Relaxed structures: K2InH5

In K2InH5, every K atom was replaced by Na, Rb or Cs. Each began in the structure of K2InH5, and the atoms and the lattice relaxed within its symmetry.

K2InH5 (P4/mmm), relaxed in PBEsol (VASP):
{"group": "P4/mmm", "cell": {"a": 5.945, "c": 3.891}, "sites": [["H", "1b", 0, 0, 0.5], ["H", "4j", 0.2292, 0.2292, 0], ["In", "1a", 0, 0, 0], ["K", "2e", 0, 0.5, 0.5]]}

K2InH5 (P4/mmm), relaxed in LDA (GPAW):
{"group": "P4/mmm", "cell": {"a": 5.763, "c": 3.824}, "sites": [["H", "1b", 0, 0, 0.5], ["H", "4j", 0.2343, 0.2343, 0], ["In", "1a", 0, 0, 0], ["K", "2e", 0, 0.5, 0.5]]}

K2InH5 (P4/mmm), relaxed in vdW-DF3-opt1 (Quantum ESPRESSO):
{"group": "P4/mmm", "cell": {"a": 5.913, "c": 3.881}, "sites": [["H", "1b", 0, 0, 0.5], ["H", "4j", 0.2312, 0.2312, 0], ["In", "1a", 0, 0, 0], ["K", "2e", 0, 0.5, 0.5]]}

K2InH5 (P4/mmm), relaxed in r2SCAN (GPAW):
{"group": "P4/mmm", "cell": {"a": 5.999, "c": 3.899}, "sites": [["H", "1b", 0, 0, 0.5], ["H", "4j", 0.2267, 0.2267, 0], ["In", "1a", 0, 0, 0], ["K", "2e", 0, 0.5, 0.5]]}

Na2InH5 (P4/mmm), unstable to distortion according to a learned potential, relaxed in r2SCAN (GPAW):
{"group": "P4/mmm", "cell": {"a": 5.607, "c": 3.716}, "sites": [["H", "1b", 0, 0, 0.5], ["H", "4j", 0.2433, 0.2433, 0], ["In", "1a", 0, 0, 0], ["Na", "2e", 0, 0.5, 0.5]]}

Na2InH5 (P4/mmm), unstable to distortion according to a learned potential, relaxed in LDA (SIESTA):
{"group": "P4/mmm", "cell": {"a": 5.454, "c": 3.69}, "sites": [["H", "1b", 0, 0, 0.5], ["H", "4j", 0.2505, 0.2505, 0], ["In", "1a", 0, 0, 0], ["Na", "2e", 0, 0.5, 0.5]]}

Rb2InH5 (P4/mmm), relaxed in r2SCAN (GPAW):
{"group": "P4/mmm", "cell": {"a": 6.254, "c": 3.991}, "sites": [["H", "1b", 0, 0, 0.5], ["H", "4j", 0.2175, 0.2175, 0], ["In", "1a", 0, 0, 0], ["Rb", "2e", 0, 0.5, 0.5]]}

Rb2InH5 (P4/mmm), relaxed in HSE06 (VASP):
{"group": "P4/mmm", "cell": {"a": 6.292, "c": 4.018}, "sites": [["H", "1b", 0, 0, 0.5], ["H", "4j", 0.2165, 0.2165, 0], ["In", "1a", 0, 0, 0], ["Rb", "2e", 0, 0.5, 0.5]]}

Rb2InH5 (P4/mmm), relaxed in LDA (SIESTA):
{"group": "P4/mmm", "cell": {"a": 6.042, "c": 3.927}, "sites": [["H", "1b", 0, 0, 0.5], ["H", "4j", 0.2253, 0.2253, 0], ["In", "1a", 0, 0, 0], ["Rb", "2e", 0, 0.5, 0.5]]}

Cs2InH5 (P4/mmm), relaxed in PBEsol (VASP):
{"group": "P4/mmm", "cell": {"a": 6.427, "c": 4.072}, "sites": [["Cs", "2e", 0, 0.5, 0.5], ["H", "1b", 0, 0, 0.5], ["H", "4j", 0.211, 0.211, 0], ["In", "1a", 0, 0, 0]]}

Cs2InH5 (P4/mmm), relaxed in LDA (GPAW):
{"group": "P4/mmm", "cell": {"a": 6.296, "c": 4.006}, "sites": [["Cs", "2e", 0, 0.5, 0.5], ["H", "1b", 0, 0, 0.5], ["H", "4j", 0.2134, 0.2134, 0], ["In", "1a", 0, 0, 0]]}

Cs2InH5 (P4/mmm), relaxed in vdW-DF3-opt1 (Quantum ESPRESSO):
{"group": "P4/mmm", "cell": {"a": 6.403, "c": 4.083}, "sites": [["Cs", "2e", 0, 0.5, 0.5], ["H", "1b", 0, 0, 0.5], ["H", "4j", 0.2124, 0.2124, 0], ["In", "1a", 0, 0, 0]]}

Rb2InH5 (P4/mmm), held on the lattice of K2InH5, relaxed in PBEsol (VASP):
{"group": "P4/mmm", "cell": {"a": 5.944, "c": 3.891}, "sites": [["H", "1b", 0, 0, 0.5], ["H", "4j", 0.2278, 0.2278, 0], ["In", "1a", 0, 0, 0], ["Rb", "2e", 0, 0.5, 0.5]]}

Rb2InH5 (P4/mmm), held on the lattice of K2InH5, relaxed in r2SCAN (GPAW):
{"group": "P4/mmm", "cell": {"a": 5.999, "c": 3.9}, "sites": [["H", "1b", 0, 0, 0.5], ["H", "4j", 0.2252, 0.2252, 0], ["In", "1a", 0, 0, 0], ["Rb", "2e", 0, 0.5, 0.5]]}

Rb2InH5 (P4/mmm), held on the lattice of K2InH5, relaxed in HSE06 (VASP):
{"group": "P4/mmm", "cell": {"a": 6.061, "c": 3.928}, "sites": [["H", "1b", 0, 0, 0.5], ["H", "4j", 0.2234, 0.2234, 0], ["In", "1a", 0, 0, 0], ["Rb", "2e", 0, 0.5, 0.5]]}

Rb2InH5 (P4/mmm), held on the lattice of K2InH5, relaxed in LDA (SIESTA):
{"group": "P4/mmm", "cell": {"a": 5.791, "c": 3.847}, "sites": [["H", "1b", 0, 0, 0.5], ["H", "4j", 0.2334, 0.2334, 0], ["In", "1a", 0, 0, 0], ["Rb", "2e", 0, 0.5, 0.5]]}
